Relaxed structures: I-42d SiO2(110) on I4/mmm Sm2O2Te(101)

3 cells of SiO2(110) on 3 of Sm2O2Te(101), with [1-10] along [1-1-1]; the film is strained by +4.8% and +0.4% in the plane and −2.8% along its normal. The learned potential PET-MAD placed the film on the substrate, for up to three pairs of terminations. DFT then relaxed up to 6 Å on each side of the interface, with the rest of the substrate held and the rest of the film rigid, and the same atoms of each slab alone.

The interface (96 O, 33 Si, 30 Sm and 15 Te atoms), relaxed in r2SCAN+rVV10:
174
Lattice="1.9957 6.6445 0 -11.9742 0 0 0 0 50.4" pbc="T T F"
Sm -7.982 0.414 7.225
Sm -3.99 0.414 7.225
Sm 0.001 0.414 7.225
O -9.978 1.346 7.245
O -5.987 1.346 7.245
O -1.995 1.346 7.245
Te -7.987 4.701 8.156
Te -3.996 4.701 8.156
Te -0.005 4.701 8.156
O -7.983 1.149 9.182
O -3.991 1.149 9.182
O 0 1.149 9.182
Sm -9.979 2.169 9.356
Sm -5.987 2.169 9.356
Sm -1.996 2.169 9.356
Sm -9.979 6.138 10.697
Sm -5.987 6.138 10.697
Sm -1.996 6.138 10.697
O -9.978 0.574 10.966
O -5.987 0.574 10.966
O -1.995 0.574 10.966
Te -7.983 3.597 11.85
Te -3.991 3.597 11.85
Te 0 3.597 11.85
O -9.979 6.619 12.801
O -5.987 6.619 12.801
O -1.996 6.619 12.801
Sm -9.979 1.059 13.143
Sm -5.987 1.059 13.143
Sm -1.996 1.059 13.143
Sm -9.978 4.936 14.364
Sm -5.987 4.936 14.364
Sm -1.996 4.936 14.364
O -7.983 6.02 14.705
O -3.991 6.02 14.705
O 0 6.02 14.705
Te -7.983 2.398 15.657
Te -3.991 2.398 15.657
Te 0 2.398 15.657
O -9.978 5.42 16.609
O -5.987 5.42 16.609
O -1.996 5.42 16.609
Sm -7.983 6.504 16.95
Sm -3.991 6.504 16.95
Sm 0 6.504 16.95
Sm -9.979 3.737 18.171
Sm -5.987 3.737 18.171
Sm -1.996 3.737 18.171
O -7.983 4.821 18.512
O -3.991 4.821 18.512
O 0 4.821 18.512
Te -7.983 1.199 19.464
Te -3.991 1.199 19.464
Te 0 1.199 19.464
O -10.005 4.19 20.424
O -1.933 4.155 20.446
O -5.969 4.307 20.416
Sm 0.022 5.339 20.747
Sm -8.031 5.381 20.659
Sm -3.909 5.205 20.848
Sm -6.006 2.577 21.859
Sm -1.899 2.513 22.068
Sm -9.951 2.706 22.184
O -7.997 3.736 22.206
O -3.922 3.434 22.376
O 0.051 3.746 22.517
Te -11.788 0.158 23.115
Te -1.828 6.623 23.076
Te -7.537 0.241 23.509
O -6.135 3.216 24.014
Sm -7.583 4.798 24.191
O -1.921 2.708 24.49
O -9.805 3.683 24.607
Sm 0.008 4.586 24.61
Sm -4.299 2.57 24.799
Si -4.527 6.637 25.911
O -5.273 0.942 26.003
Si -1.548 2.346 26.048
Si -9.403 3.926 26.2
O -7.992 4.634 26.305
O -4.171 5.023 26.256
O -1.49 0.75 26.402
O -0.321 3.249 26.407
O 1.437 5.033 26.689
O -2.968 2.817 26.837
O -7.741 0.379 26.927
O -9.37 2.496 26.929
Si -3.522 4.191 27.53
Si 1.15 6.396 27.518
Si -8.246 1.685 27.753
O -11.479 0.397 28.117
O -6.947 2.547 28.159
O -2.271 4.963 28.154
O -4.662 3.809 28.597
O 0.067 6.067 28.682
O -9.061 1.282 29.084
Si -5.824 2.875 29.26
Si -1.12 5.139 29.285
Si -10.479 0.574 29.372
O -5.18 1.486 29.795
O -0.541 3.717 29.8
O -8.042 5.747 29.847
O -11.277 1.431 30.492
O -6.51 3.685 30.48
O -1.874 5.891 30.505
Si -4.459 0.668 30.993
Si 0.197 2.882 30.993
Si -7.12 5.097 30.993
O -3.197 1.557 31.476
O -10.514 3.772 31.476
O -5.858 5.987 31.476
O -5.524 0.447 32.191
O -0.867 2.662 32.191
O -8.185 4.877 32.191
Si -2.131 1.775 32.674
Si -9.449 3.99 32.674
Si -4.792 6.204 32.674
O -1.578 0.336 33.164
O -8.895 2.55 33.164
O -4.239 4.765 33.164
O -7.562 0.337 33.863
O -2.905 2.552 33.863
O -10.223 4.767 33.863
Si -8.118 1.775 34.353
Si -3.461 3.99 34.353
Si 1.195 6.205 34.353
O -11.512 0.45 34.836
O -6.856 2.664 34.836
O -2.199 4.879 34.836
O -9.183 1.554 35.55
O -4.526 3.769 35.55
O 0.13 5.984 35.55
Si -10.446 0.667 36.033
Si -5.79 2.882 36.033
Si -1.133 5.097 36.033
O -5.237 1.443 36.523
O -0.58 3.658 36.523
O -7.897 5.873 36.523
O -11.22 1.445 37.222
O -6.564 3.66 37.222
O -1.907 5.874 37.222
Si -4.459 0.668 37.712
Si 0.197 2.882 37.712
Si -7.12 5.097 37.712
O -3.197 1.557 38.195
O -10.514 3.772 38.195
O -5.858 5.987 38.195
O -5.52 0.44 38.915
O -0.864 2.655 38.915
O -8.181 4.87 38.915
Si -2.158 1.817 39.409
Si -9.475 4.032 39.409
Si -4.819 6.246 39.409
O -1.668 0.397 39.998
O -8.986 2.612 39.998
O -4.329 4.827 39.998
O -7.586 0.436 40.549
O -2.929 2.651 40.549
O -10.247 4.866 40.549
Si -8.23 1.784 41.154
Si -3.573 3.999 41.154
Si 1.083 6.214 41.154
O -11.698 0.483 41.775
O -7.042 2.698 41.775
O -2.385 4.913 41.775
O -9.308 1.354 42.279
O -4.651 3.569 42.279
O 0.005 5.784 42.279
Si -10.336 0.162 42.576
Si -5.679 2.377 42.576
Si -1.022 4.592 42.576
O -5.41 1.117 43.367
O -0.753 3.332 43.367
O -8.071 5.547 43.367

The strained slab of I-42d SiO2(110) alone (66 O and 33 Si atoms), relaxed in r2SCAN+rVV10:
99
Lattice="1.9957 6.6445 0 -11.9742 0 0 0 0 32" pbc="T T F"
O -10.427 4.166 6.556
Si -10.397 3.653 7.982
O 0.12 2.759 8.379
O -4.961 1.067 8.535
Si -1.275 2.128 8.502
O -9.154 2.692 8.513
O -4.086 5.169 8.514
Si -6.152 0.131 8.612
O -1.456 0.567 8.574
O -2.62 2.934 8.669
O -7.664 0.546 8.937
O -10.495 4.736 9.242
Si -3.391 4.107 9.522
Si -8.273 1.935 9.592
Si 1.163 6.197 9.724
O -11.508 0.362 10.229
O -6.975 2.708 10.188
O -2.194 4.87 10.273
O -4.495 3.595 10.565
O -9.206 1.548 10.859
O 0.054 6.147 10.91
Si -5.779 2.87 11.26
Si -10.433 0.663 11.387
Si -1.105 5.148 11.422
O -5.199 1.467 11.861
O -0.49 3.716 11.862
O -7.862 5.894 11.893
O -6.409 3.754 12.478
O -11.199 1.469 12.565
O -1.875 5.88 12.633
Si -4.398 0.701 13.056
Si 0.259 2.916 13.056
Si -7.059 5.131 13.056
O -3.136 1.591 13.539
O -10.453 3.806 13.539
O -5.797 6.02 13.539
O -5.463 0.481 14.254
O -0.806 2.695 14.254
O -8.124 4.91 14.254
Si -2.07 1.808 14.737
Si -9.387 4.023 14.737
Si -4.731 6.238 14.737
O -1.516 0.369 15.227
O -8.834 2.584 15.227
O -4.177 4.799 15.227
O -7.5 0.371 15.926
O -2.844 2.586 15.926
O -10.161 4.801 15.926
Si -8.057 1.809 16.416
Si -3.4 4.024 16.416
Si 1.257 6.238 16.416
O -11.451 0.483 16.898
O -6.794 2.698 16.898
O -2.138 4.913 16.898
O -9.122 1.588 17.613
O -4.465 3.803 17.613
O 0.192 6.018 17.613
Si -10.385 0.701 18.096
Si -5.728 2.916 18.096
Si -1.072 5.13 18.096
O -5.175 1.476 18.586
O -0.519 3.691 18.586
O -7.836 5.906 18.586
O -11.159 1.478 19.285
O -6.502 3.693 19.285
O -1.846 5.908 19.285
Si -4.398 0.701 19.775
Si 0.259 2.916 19.775
Si -7.059 5.131 19.775
O -3.136 1.591 20.258
O -10.453 3.806 20.258
O -5.797 6.02 20.258
O -5.459 0.474 20.978
O -0.802 2.688 20.978
O -8.12 4.903 20.978
Si -2.096 1.85 21.472
Si -9.414 4.065 21.472
Si -4.757 6.28 21.472
O -1.607 0.431 22.061
O -8.925 2.646 22.061
O -4.268 4.86 22.061
O -7.525 0.47 22.612
O -2.868 2.684 22.612
O -10.186 4.899 22.612
Si -8.169 1.818 23.217
Si -3.512 4.033 23.217
Si 1.145 6.248 23.217
O -11.637 0.517 23.838
O -6.98 2.732 23.838
O -2.324 4.947 23.838
O -9.247 1.388 24.342
O -4.59 3.603 24.342
O 0.067 5.818 24.342
Si -10.274 0.196 24.639
Si -5.618 2.41 24.639
Si -0.961 4.625 24.639
O -5.348 1.151 25.43
O -0.692 3.366 25.43
O -8.009 5.581 25.43
